Relaxed structures from a DFT study of these cases:
- an O vacancy with added NH near the interface of amorphous Al2O3 on amorphous In3GaZn2O8
- an O vacancy near the interface of amorphous Al2O3 on amorphous In3GaZn2O8

They can include metastable forms and reference structures, such as a clean host or a free molecule. Learned potentials proposed many of the starting structures, and made any amorphous part.

A periodic cell (Al52Ga10HIn30NO157Zn20, charge +3, net moment 1 μB), relaxed in HSE06:
271
Lattice="11 0 0 0 11 0 0 0 26.1985" pbc="T T T"
O 0.323 10.041 0.229
O 7.535 9.446 0.285
In 8.244 3.506 0.39
O 5.432 7.117 0.385
In 2.563 3.716 0.626
Zn 3.623 0.309 0.748
Zn 6.91 0.217 0.776
O 9.19 5.177 0.995
Ga 5.708 5.278 0.98
O 6.041 3.235 1.119
In 3.438 7.429 1.112
In 9.393 9.093 1.087
O 1.309 7.698 1.167
O 3.849 5.191 1.396
In 0.062 6.013 1.405
Zn 0.064 2.406 1.61
O 9.199 2.239 1.695
O 3.275 9.648 1.737
O 3.314 2.018 1.896
Zn 1.34 9.705 1.952
O 1.043 3.958 2.284
O 5.846 0.131 2.419
O 9.444 7.479 2.405
O 0.87 0.779 2.56
O 8.853 10.497 2.586
In 5.37 2.138 2.73
O 6.486 5.716 2.69
Zn 8.426 5.734 2.693
O 3.949 7.236 3.149
Ga 2.352 1.528 3.445
Zn 4.112 5.143 3.383
Ga 10.331 0.095 3.477
Zn 8.883 2.705 3.516
O 0.551 6.495 3.626
O 0.231 9.431 3.625
In 4.26 9.441 3.559
O 7.166 1.956 3.929
O 9.408 4.5 3.998
Ga 10.187 7.731 4.104
In 7.248 10.693 4.112
O 4.709 3.478 4.17
Zn 2.312 7.079 4.25
O 6.121 8.934 4.199
O 3.482 0.312 4.287
In 0.618 4.428 4.299
In 6.378 6.901 4.543
O 10.039 1.471 4.615
O 2.653 5.255 4.817
O 1.76 2.552 4.868
O 8.504 7.126 4.992
O 2.942 8.662 5.206
Zn 1.189 9.469 5.334
In 6.312 2.871 5.582
O 8.76 10.163 5.602
O 6.812 4.978 5.661
O 10.802 8.112 5.903
Zn 4.305 0.491 6.009
O 6.318 0.501 5.973
In 8.918 5.014 6.01
In 3.111 3.814 6.12
O 0.054 4.814 6.293
O 5.218 6.974 6.312
In 9.104 1.04 6.447
Zn 1.157 1.531 6.469
O 4.522 2.375 6.596
O 8.115 2.951 6.752
In 8.813 8.396 6.787
O 1.27 10.608 6.837
Zn 0.337 6.553 7.021
In 3.843 8.226 7.084
Zn 5.839 5.446 7.297
O 10.62 1.792 7.547
O 9.295 6.436 7.627
O 4.301 10.275 7.615
O 2.11 2.82 7.713
O 1.754 7.731 7.843
O 7.162 8.798 8.011
In 6.404 10.784 7.965
O 4.16 4.698 8.102
Ga 0.877 9.425 8.143
O 8.297 0.583 8.389
In 4.015 2.551 8.639
In 7.763 2.771 8.83
O 10.136 9.205 8.799
O 5.916 1.693 8.971
In 0.351 2.967 9.006
O 6.802 4.814 8.95
Zn 8.626 5.595 9.23
O 4.287 7.976 9.232
O 9.468 3.846 9.676
Zn 2.284 7.495 9.779
In 6.513 8.112 9.823
O 1.765 9.641 9.776
In 3.853 10.108 9.752
O 3.149 1.102 9.964
In 4.806 5.219 10.029
In 9.247 0.071 10.121
Ga 10.086 8.084 10.314
O 5.934 10.111 10.263
O 10.78 1.387 10.438
O 1.744 3.671 10.407
O 8.459 7.188 10.426
O 0.476 6.927 10.506
Zn 1.319 0.282 10.699
O 4.575 3.26 10.728
O 7.971 1.707 10.88
Zn 6.014 1.849 10.987
O 3.139 6.239 11.137
O 5.952 6.549 11.171
Ga 2.896 2.467 11.314
O 9.83 9.525 11.527
In 1.266 5.33 11.606
In 9.338 2.946 11.789
O 3.6 9.514 11.953
Zn 7.837 6.401 12.195
O 1.974 1.163 12.301
In 4.457 7.566 12.255
Zn 5.496 10.372 12.278
O 10.817 4.166 12.472
O 7.92 4.493 12.612
O 5.423 1.216 12.73
O 2.979 3.623 12.85
H 4.888 3.842 12.783
O 6.126 8.692 12.839
N 4.063 4.198 13.27
Ga 9.903 8.939 13.321
O 10.005 1.571 13.422
O 8.593 7.627 13.542
Ga 0.838 1.429 13.699
O 0.647 8.342 13.651
In 2.451 9.509 13.684
O 1.236 5.647 13.997
O 3.469 7.505 14.049
Al 0.114 4.273 14.194
Al 7.951 4.233 14.339
Zn 3.263 5.583 14.325
Ga 6.096 1.422 14.41
O 7.586 2.525 14.587
O 1.302 10.94 14.646
O 1.058 2.921 14.739
In 7.088 8.749 14.65
O 9.419 9.94 14.828
Al 0.813 7.114 14.93
O 9.58 4.7 14.976
O 6.522 10.723 15.032
In 9.182 1.138 15.323
O 7.244 5.579 15.315
O 3.081 9.405 15.708
O 10.283 7.316 15.776
Al 8.897 6.211 15.979
Al 3.685 7.718 16.035
O 5.664 7.709 15.965
O 5.281 1.639 16.076
O 4.06 5.851 16.077
O 1.953 6.906 16.217
Al 9.816 8.991 16.318
O 2.977 3.603 16.446
Al 5.791 5.857 16.423
Al 1.857 10.545 16.357
Al 1.309 2.716 16.557
O 8.155 8.26 16.593
O 10.461 2.193 16.663
Al 6.263 0.28 16.852
O 8.103 0.362 16.94
O 2.061 1.175 16.927
Al 2.383 5.244 16.875
Al 4.507 2.934 17.039
O 0.666 4.412 17.047
O 0.317 9.719 16.984
O 5.777 4.189 17.201
Al 9.9 3.737 17.404
O 8.934 5.283 17.478
Al 6.57 8.241 17.529
O 5.549 9.8 17.483
O 8.187 2.997 17.7
O 3.85 7.788 17.947
O 6.641 6.392 17.965
Al 7.333 4.501 18.059
O 2.605 10.266 18.212
Al 8.07 1.41 18.364
Al 4.115 9.439 18.436
O 4.099 2.143 18.537
O 2.551 5.385 18.605
O 6.392 0.991 18.669
Al 0.868 9.631 18.737
Al 2.526 1.175 18.778
O 1.417 2.636 18.852
O 10.21 3.556 19.21
Al 1.131 4.418 19.219
Al 2.8 7.019 19.162
O 1.383 8.031 19.29
O 6.826 8.482 19.276
O 10.184 9.117 19.309
O 9.319 0.969 19.5
O 0.047 5.793 19.51
O 0.793 0.262 19.566
Al 10.89 1.915 19.585
Al 7.225 6.77 19.723
O 7.545 4.739 19.831
Al 5.101 1.556 19.908
Al 9.449 5.072 20.015
Al 10.668 7.468 19.977
O 8.927 6.828 20.085
O 4.52 9.407 20.162
Al 9.452 10.365 20.277
O 3.39 0.831 20.429
Al 6.301 9.719 20.484
O 3.513 6.76 20.756
O 5.996 6.331 20.928
O 5.927 2.848 20.951
O 1.817 4.322 20.986
O 7.96 10.062 21.04
O 5.807 0.39 21.17
O 0.407 1.931 21.314
Al 6.191 4.59 21.308
Al 0.885 0.217 21.483
O 1.944 9.811 21.52
Al 3.665 10.343 21.465
O 9.854 4.641 21.676
O 0.115 7.432 21.697
Al 2.924 5.458 21.764
Al 4.917 7.462 21.817
O 10.337 10.455 21.775
O 6.17 8.754 22.065
Al 6.567 1.673 22.233
Al 1.334 3.095 22.15
O 4.356 4.539 22.297
Al 1.651 8.167 22.431
Al 0.096 5.766 22.581
O 3.548 8.458 22.632
O 8.189 2.314 22.697
Al 7.6 9.571 22.692
O 7.187 4.837 22.83
O 1.873 6.332 22.877
O 2.714 2.373 23.02
Al 8.833 4.116 23.023
O 4.022 10.965 23.19
O 0.988 0.397 23.429
O 0.637 4.069 23.386
O 7.067 0.088 23.536
Al 4.134 3.284 23.497
O 8.985 8.896 23.528
Al 10.439 10.01 23.46
O 5.078 6.73 23.592
O 5.571 2.261 23.654
Al 2.637 0.797 23.841
O 9.766 5.862 23.803
O 0.72 8.817 23.903
Al 6.484 5.811 24.141
Al 8.547 1.507 24.255
Al 4.091 8.067 24.252
Al 5.426 10.914 24.292
Al 9.207 7.361 24.449
O 9.83 0.328 24.6
O 9.35 3.337 24.638
O 7.485 7.131 24.815
O 5.351 9.205 24.835
Al 0.071 3.816 25.001
O 3.995 3.345 25.276
Al 0.538 0.572 25.369
O 2.778 8.013 25.372
O 2.358 0.502 25.514
O 6.436 4.641 25.47
O 7.443 1.801 25.63
Al 5.686 2.6 25.563
Al 0.973 8.389 25.647
O 5.189 0.784 25.832
O 10.224 7.738 25.83
Al 6.503 8.248 25.795
O 0.526 2.3 25.868
O 0.995 4.926 26.006

A periodic cell (Al52Ga10HIn30NO157Zn20, charge +2), relaxed in HSE06:
271
Lattice="11 0 0 0 11 0 0 0 26.1985" pbc="T T T"
O 0.319 10.061 0.223
O 7.529 9.466 0.267
In 8.242 3.519 0.402
O 5.525 7.171 0.6
In 2.576 3.76 0.658
Zn 6.9 0.223 0.806
Zn 3.587 0.348 0.778
O 9.237 5.17 1.029
Ga 5.736 5.296 1.044
In 3.468 7.468 1.105
In 9.38 9.102 1.084
O 5.994 3.208 1.153
O 1.318 7.715 1.156
O 3.866 5.223 1.427
In 0.091 6.025 1.413
Zn 0.057 2.443 1.616
O 9.188 2.263 1.725
O 3.27 9.677 1.754
O 3.304 2.047 1.934
Zn 1.334 9.711 1.953
O 1.055 3.989 2.294
O 9.461 7.5 2.415
O 5.844 0.139 2.453
O 0.866 0.814 2.569
O 8.857 10.506 2.595
Zn 8.46 5.742 2.714
In 5.357 2.145 2.783
O 6.521 5.67 2.762
O 3.94 7.269 3.165
Zn 4.121 5.17 3.416
Ga 10.335 0.115 3.48
Ga 2.34 1.549 3.48
Zn 8.88 2.728 3.547
O 0.574 6.523 3.637
O 0.25 9.459 3.642
In 4.271 9.461 3.575
O 7.168 1.974 3.962
O 9.442 4.514 4.026
Ga 10.208 7.758 4.114
In 7.254 10.711 4.141
O 4.715 3.504 4.218
O 6.136 8.943 4.211
O 3.48 0.334 4.309
In 0.645 4.458 4.321
Zn 2.328 7.113 4.284
O 10.056 1.488 4.627
In 6.404 6.914 4.564
O 2.669 5.284 4.85
O 1.773 2.586 4.91
O 8.529 7.148 5.006
O 2.96 8.693 5.245
Zn 1.205 9.502 5.366
In 6.317 2.878 5.628
O 8.774 10.189 5.62
O 6.843 4.995 5.681
O 10.823 8.143 5.913
Zn 4.29 0.506 6.047
O 6.298 0.501 5.976
In 8.949 5.028 6.034
In 3.139 3.86 6.174
O 0.09 4.858 6.311
O 5.24 7.011 6.336
In 9.166 1.064 6.471
Zn 1.178 1.591 6.525
O 4.512 2.386 6.637
O 8.148 2.962 6.753
In 8.829 8.418 6.8
O 1.277 10.659 6.864
Zn 0.368 6.601 7.039
In 3.883 8.273 7.13
Zn 5.88 5.484 7.308
O 10.647 1.853 7.612
O 9.34 6.469 7.637
O 4.301 10.303 7.656
O 2.13 2.868 7.789
O 1.79 7.785 7.881
In 6.432 10.779 7.964
O 4.185 4.735 8.084
O 7.196 8.79 8.052
Ga 0.953 9.494 8.206
O 8.336 0.58 8.37
In 4.033 2.569 8.706
In 7.799 2.785 8.838
O 10.201 9.258 8.838
O 5.958 1.718 8.91
O 6.86 4.809 8.92
In 0.423 2.997 9.103
Zn 8.651 5.619 9.222
O 4.32 8.044 9.315
O 9.516 3.875 9.693
Zn 2.338 7.53 9.807
O 1.826 9.712 9.842
In 6.569 8.22 9.939
In 3.935 10.155 9.857
In 4.856 5.214 10.008
In 9.33 0.083 10.086
O 3.256 1.146 10.091
O 6.02 10.246 10.215
Ga 10.136 8.111 10.33
O 8.511 7.22 10.414
O 10.836 1.409 10.481
O 0.528 6.961 10.532
O 1.844 3.669 10.56
Zn 1.454 0.423 10.732
O 4.667 3.288 10.71
O 8.021 1.679 10.838
Zn 6.044 1.513 10.88
O 3.17 6.23 11.142
O 6 6.516 11.118
O 9.857 9.541 11.544
Ga 3.104 2.579 11.551
In 1.278 5.36 11.643
In 9.335 2.945 11.766
Zn 7.86 6.388 12.115
O 3.681 9.517 12.056
In 4.484 7.528 12.227
O 2.041 1.263 12.384
O 10.808 4.158 12.463
O 5.343 1.222 12.644
O 7.938 4.505 12.56
O 6.234 8.579 12.643
H 5.347 4.099 12.675
Zn 5.515 10.357 12.819
O 3.471 3.627 13.16
Ga 9.904 8.941 13.312
O 9.967 1.566 13.415
O 8.669 7.552 13.502
N 4.866 3.9 13.552
In 2.401 9.437 13.643
Ga 0.807 1.406 13.703
O 0.626 8.276 13.654
O 1.238 5.582 13.992
O 3.478 7.325 14.009
Ga 5.712 2.225 14.134
Al 0.084 4.24 14.184
Zn 3.374 5.312 14.203
Al 7.95 4.296 14.284
O 7.502 2.617 14.547
In 7.092 8.49 14.554
O 1.249 10.874 14.598
O 6.339 10.415 14.674
O 1.01 2.89 14.751
O 9.393 9.918 14.825
Al 0.805 7.037 14.918
O 9.564 4.701 14.957
In 9.026 1.142 15.241
O 7.244 5.613 15.294
O 3.034 9.321 15.646
O 5.173 1.61 15.84
O 10.28 7.252 15.793
Al 3.649 7.617 15.948
O 5.627 7.641 15.924
O 4.024 5.755 16.028
Al 8.899 6.144 16.01
O 1.925 6.853 16.222
Al 6.077 0.093 16.253
Al 9.803 8.93 16.277
Al 1.816 10.483 16.298
O 2.932 3.518 16.445
Al 5.76 5.803 16.394
O 10.339 2.127 16.627
Al 1.236 2.661 16.562
O 8.14 8.209 16.568
O 7.766 0.415 16.769
Al 2.349 5.169 16.808
O 2.005 1.112 16.882
Al 4.479 2.857 16.966
O 0.598 4.343 17.045
O 0.283 9.684 16.951
O 5.747 4.123 17.16
O 5.489 9.826 17.344
Al 9.795 3.611 17.448
O 8.848 5.154 17.474
Al 6.538 8.235 17.469
O 8.05 2.873 17.862
O 6.587 6.374 17.949
O 3.835 7.766 17.88
Al 7.252 4.428 18.108
O 2.592 10.23 18.174
Al 7.894 1.219 18.361
O 4.205 1.972 18.442
Al 4.109 9.416 18.372
O 2.499 5.332 18.536
Al 2.513 1.116 18.721
Al 0.819 9.615 18.695
O 1.399 2.586 18.785
Al 2.699 6.99 19.008
O 6.453 0.586 19.166
O 10.187 3.505 19.225
Al 1.071 4.385 19.164
O 1.308 8.006 19.193
O 6.802 8.54 19.21
O 9.33 0.872 19.342
O 10.136 9.101 19.286
O 0.803 0.219 19.549
O 10.987 5.766 19.467
Al 10.874 1.853 19.555
Al 7.177 6.802 19.695
O 7.477 4.761 19.858
Al 10.631 7.45 19.94
Al 5.058 1.538 19.979
Al 9.394 5.059 20.007
O 8.884 6.828 20.047
O 4.517 9.375 20.144
Al 6.359 9.989 20.304
Al 9.458 10.359 20.274
O 3.331 0.879 20.4
O 3.413 6.802 20.595
O 1.8 4.327 20.937
O 5.9 6.399 20.872
O 5.888 2.847 20.966
O 7.95 10.223 21.068
O 0.432 1.911 21.276
Al 6.094 4.647 21.342
Al 4.809 7.772 21.34
O 5.548 0.38 21.392
Al 0.94 0.201 21.48
O 2.051 9.832 21.549
Al 3.769 10.487 21.5
O 0.121 7.438 21.646
O 9.806 4.649 21.666
Al 2.913 5.511 21.68
O 10.392 10.424 21.74
O 6.157 8.804 21.949
Al 1.336 3.105 22.122
O 4.329 4.577 22.225
Al 6.482 1.696 22.312
Al 1.669 8.171 22.409
Al 0.081 5.771 22.558
O 3.599 8.317 22.596
O 8.137 2.305 22.705
Al 7.53 9.595 22.663
O 7.146 4.864 22.838
O 1.859 6.326 22.83
O 2.727 2.422 23.027
Al 8.782 4.104 23.004
O 3.952 10.935 23.3
O 0.987 0.426 23.433
O 0.609 4.064 23.356
Al 10.418 10.01 23.438
Al 4.112 3.397 23.53
O 8.946 8.914 23.477
O 7.001 0.097 23.568
O 5.553 2.382 23.697
O 9.781 5.898 23.791
Al 2.615 0.862 23.892
O 0.709 8.819 23.873
O 4.976 6.471 24.045
Al 6.51 5.778 24.238
Al 4.102 7.928 24.225
Al 8.512 1.508 24.27
Al 5.382 10.824 24.35
Al 9.207 7.394 24.428
O 9.803 0.327 24.572
O 9.313 3.362 24.618
O 7.511 7.129 24.844
O 5.349 9.119 24.816
Al 0.044 3.838 24.984
O 3.987 3.39 25.312
Al 0.497 0.597 25.371
O 2.779 8.052 25.361
O 2.313 0.603 25.563
Al 5.665 2.59 25.6
O 6.561 4.628 25.585
Al 0.978 8.41 25.633
O 7.432 1.793 25.66
O 5.163 0.767 25.843
O 10.222 7.777 25.811
Al 6.504 8.221 25.82
O 0.427 2.317 25.864
O 1 4.926 25.994

A periodic cell (Al52Ga10HIn30NO157Zn20, charge +1, net moment 1 μB), relaxed in HSE06:
271
Lattice="11 0 0 0 11 0 0 0 26.1985" pbc="T T T"
O 0.353 10.112 0.198
In 8.297 3.511 0.313
O 7.512 9.45 0.263
In 2.556 3.774 0.621
O 5.551 7.137 0.603
Zn 6.871 0.202 0.822
Zn 3.557 0.376 0.766
O 9.254 5.177 1.008
Ga 5.738 5.257 1.049
O 5.961 3.191 1.149
In 3.485 7.467 1.091
In 9.367 9.13 1.11
O 1.334 7.742 1.159
O 3.861 5.222 1.416
In 0.104 6.044 1.409
Zn 0.046 2.478 1.569
O 9.176 2.284 1.704
O 3.271 9.703 1.738
O 3.298 2.069 1.916
Zn 1.33 9.735 1.94
O 1.039 4.018 2.273
O 9.436 7.509 2.427
O 5.841 0.142 2.471
O 0.854 0.838 2.552
O 8.847 10.538 2.588
Zn 8.46 5.732 2.688
In 5.339 2.152 2.798
O 6.522 5.657 2.767
O 3.946 7.29 3.147
Zn 4.114 5.192 3.401
Ga 10.333 0.139 3.481
Ga 2.338 1.561 3.45
Zn 8.871 2.75 3.522
O 0.574 6.543 3.627
O 0.24 9.479 3.628
In 4.28 9.49 3.555
O 7.155 1.999 3.956
O 9.439 4.53 4.026
Ga 10.197 7.763 4.115
O 4.707 3.534 4.226
O 6.138 8.961 4.215
In 7.262 10.726 4.159
O 3.531 0.392 4.288
In 0.641 4.476 4.313
Zn 2.336 7.134 4.274
O 10.02 1.507 4.618
In 6.414 6.927 4.562
O 2.663 5.302 4.832
O 1.766 2.604 4.859
O 8.526 7.165 5.022
O 2.97 8.728 5.216
Zn 1.197 9.496 5.359
In 6.348 2.914 5.636
O 8.805 10.192 5.606
O 6.851 5.02 5.689
O 10.827 8.144 5.899
Zn 4.345 0.542 6.037
O 6.378 0.536 6.012
In 8.955 5.054 6.042
In 3.179 3.845 6.112
O 0.091 4.878 6.313
O 5.219 7.016 6.309
In 9.118 1.072 6.473
Zn 1.19 1.576 6.462
O 4.568 2.408 6.642
O 8.157 2.998 6.783
In 8.845 8.44 6.817
O 1.278 10.663 6.84
Zn 0.386 6.62 7.049
In 3.91 8.331 7.111
Zn 5.868 5.508 7.31
O 10.648 1.856 7.527
O 9.357 6.492 7.645
O 4.33 10.36 7.628
O 2.148 2.85 7.678
O 1.797 7.831 7.857
O 7.206 8.822 8.04
In 6.443 10.826 8.025
O 4.199 4.736 8.092
Ga 0.949 9.535 8.212
O 8.354 0.62 8.423
In 4.003 2.605 8.71
In 7.802 2.825 8.877
O 6.865 4.86 8.929
O 10.207 9.282 8.856
O 5.954 1.784 8.966
In 0.387 3.033 8.97
Zn 8.658 5.668 9.241
O 4.375 8.127 9.25
O 9.528 3.925 9.692
Zn 2.352 7.61 9.775
O 1.839 9.756 9.833
In 6.576 8.241 9.927
In 3.957 10.201 9.867
O 3.26 1.171 10.047
In 4.874 5.247 10.015
In 9.309 0.136 10.182
O 6.053 10.266 10.221
O 1.798 3.715 10.306
O 10.842 1.467 10.447
O 8.534 7.26 10.432
Ga 10.171 8.14 10.355
O 0.569 7 10.556
Zn 1.487 0.511 10.693
O 4.62 3.34 10.787
Zn 6.023 1.674 10.945
O 8.037 1.78 10.886
O 3.239 6.351 11.001
O 6.036 6.548 11.134
Ga 2.967 2.796 11.559
In 1.411 5.336 11.554
O 9.906 9.553 11.597
In 9.444 3.038 11.779
Zn 7.881 6.418 12.139
O 3.678 9.533 12.056
In 4.502 7.537 12.249
O 2.057 1.374 12.353
O 10.86 4.367 12.56
O 7.982 4.526 12.575
O 5.378 1.275 12.697
O 6.223 8.614 12.689
H 5.448 4.119 12.795
O 2.709 4.186 12.783
Zn 5.484 10.393 12.838
O 9.992 1.561 13.358
Ga 9.932 8.91 13.361
O 8.661 7.564 13.547
In 2.394 9.312 13.648
Ga 0.827 1.384 13.681
N 5.231 4.036 13.793
O 0.603 8.15 13.785
O 3.433 7.326 14
Ga 5.796 2.209 14.204
Zn 3.527 5.156 14.167
Al 0.158 4.246 14.282
Al 7.947 4.28 14.294
O 1.256 10.82 14.533
O 7.588 2.584 14.587
In 7.1 8.548 14.59
O 6.329 10.474 14.682
O 0.92 2.788 14.827
O 1.287 5.454 14.82
O 9.411 9.935 14.839
O 9.564 4.647 14.994
In 9.07 1.132 15.234
Al 0.771 7.085 15.209
O 7.262 5.593 15.344
O 3.092 9.371 15.639
O 5.179 1.639 15.884
O 5.616 7.647 15.916
O 3.977 5.785 15.992
Al 8.93 6.013 16.04
O 10.181 7.268 15.967
Al 3.661 7.65 15.959
Al 6.078 0.114 16.275
Al 1.812 10.47 16.256
O 2.873 3.519 16.428
Al 5.725 5.817 16.395
Al 9.72 8.986 16.352
O 1.948 7.105 16.479
Al 1.197 2.623 16.625
Al 2.221 5.21 16.629
O 8.037 8.436 16.616
O 10.298 2.052 16.724
O 7.766 0.427 16.78
O 2.003 1.079 16.875
O 0.271 9.697 16.941
Al 4.419 2.886 16.975
O 5.692 4.148 17.185
O 0.502 4.278 17.16
O 5.465 9.865 17.364
Al 9.744 3.548 17.518
O 8.829 5.112 17.539
Al 6.475 8.265 17.487
O 7.989 2.859 17.91
O 6.589 6.385 17.947
O 3.946 7.777 17.908
Al 7.206 4.426 18.127
O 2.575 10.208 18.193
Al 7.878 1.196 18.374
O 4.17 1.969 18.441
O 2.46 5.319 18.41
Al 4.103 9.432 18.393
Al 2.493 1.083 18.715
Al 0.812 9.595 18.681
O 1.366 2.537 18.773
Al 2.683 6.972 18.879
Al 1.066 4.374 19.081
O 6.437 0.572 19.198
O 1.3 7.992 19.198
O 6.768 8.541 19.236
O 10.13 3.463 19.298
O 10.12 9.078 19.269
O 9.304 0.842 19.37
O 10.979 5.73 19.514
O 0.78 0.186 19.565
Al 10.851 1.825 19.568
Al 7.168 6.808 19.685
O 7.441 4.755 19.88
Al 10.632 7.429 19.935
Al 5.028 1.525 19.96
Al 9.377 5.043 20.035
O 8.874 6.816 20.043
O 4.506 9.389 20.166
Al 6.351 9.983 20.327
Al 9.452 10.325 20.281
O 3.322 0.86 20.401
O 3.414 6.787 20.494
O 5.852 2.849 20.937
O 1.837 4.281 20.857
O 5.897 6.409 20.875
O 7.947 10.19 21.093
O 0.429 1.89 21.285
Al 6.069 4.659 21.315
Al 4.78 7.771 21.281
O 5.533 0.379 21.421
Al 0.928 0.18 21.482
Al 3.756 10.478 21.514
Al 2.914 5.5 21.579
O 0.1 7.441 21.648
O 2.048 9.821 21.57
O 9.726 4.682 21.736
O 10.388 10.395 21.748
O 6.131 8.79 21.958
Al 1.371 3.095 22.073
O 4.323 4.583 22.19
Al 6.408 1.725 22.265
Al 1.666 8.148 22.392
Al 0.102 5.771 22.563
O 3.6 8.269 22.577
O 8.096 2.178 22.694
Al 7.533 9.517 22.668
O 7.122 4.794 22.825
O 1.887 6.311 22.75
Al 8.692 3.911 22.933
O 2.754 2.404 22.985
O 0.659 4.065 23.298
O 3.934 10.904 23.323
O 0.979 0.414 23.447
Al 10.434 9.976 23.445
Al 4.106 3.416 23.512
O 8.962 8.871 23.48
O 7.013 0 23.634
O 5.544 2.38 23.684
Al 2.61 0.876 23.889
O 0.723 8.793 23.875
O 10.059 5.962 23.964
O 4.991 6.418 24.079
Al 8.344 1.251 24.232
Al 6.532 5.732 24.236
Al 4.104 7.871 24.204
Al 5.36 10.763 24.368
Al 9.266 7.386 24.473
O 9.777 0.284 24.561
O 9.278 3.474 24.564
O 7.55 7.083 24.829
O 5.349 9.06 24.81
Al 10.99 4.005 24.908
Al 0.469 0.67 25.346
O 3.987 3.399 25.291
O 2.791 8.041 25.352
O 2.294 0.725 25.567
Al 5.655 2.586 25.6
O 6.572 4.586 25.582
Al 0.991 8.438 25.642
O 7.418 1.763 25.652
O 5.15 0.746 25.833
O 0.348 2.406 25.804
Al 6.522 8.175 25.807
O 10.219 7.849 25.87
O 1.028 4.981 25.974
